Relaxed crystal structures

Pd3As2 (Ibam), relaxed in r2SCAN:
{"group": "Ibam", "cell": {"a": 6.317, "b": 10.271, "c": 5.147}, "sites": [["Pd", "4a", 0, 0, 0.25], ["Pd", "8j", 0.1283, 0.3867, 0], ["As", "8j", 0.2432, 0.148, 0]]}

Pd2CuAg (R-3m), relaxed in r2SCAN:
{"group": "R-3m", "cell": {"a": 2.775, "c": 26.405}, "sites": [["Cu", "3a", 0, 0, 0], ["Ag", "3b", 0, 0, 0.5], ["Pd", "6c", 0, 0, 0.2556]]}

MoPd (P-3m1), relaxed in r2SCAN:
{"group": "P-3m1", "cell": {"a": 2.767, "c": 9.176}, "sites": [["Mo", "2d", "1/3", "2/3", 0.1315], ["Pd", "2d", "1/3", "2/3", 0.6285]]}

Pd2CuAg (P4/mmm), relaxed in r2SCAN:
{"group": "P4/mmm", "cell": {"a": 2.825, "c": 7.335}, "sites": [["Cu", "1a", 0, 0, 0], ["Ag", "1b", 0, 0, 0.5], ["Pd", "2h", 0.5, 0.5, 0.2253]]}

Pd2CuAg (Fm-3m), relaxed in r2SCAN:
{"group": "Fm-3m", "cell": {"a": 6.183}, "sites": [["Cu", "4a", 0, 0, 0], ["Ag", "4b", 0.5, 0.5, 0.5], ["Pd", "8c", 0.25, 0.25, 0.25]]}
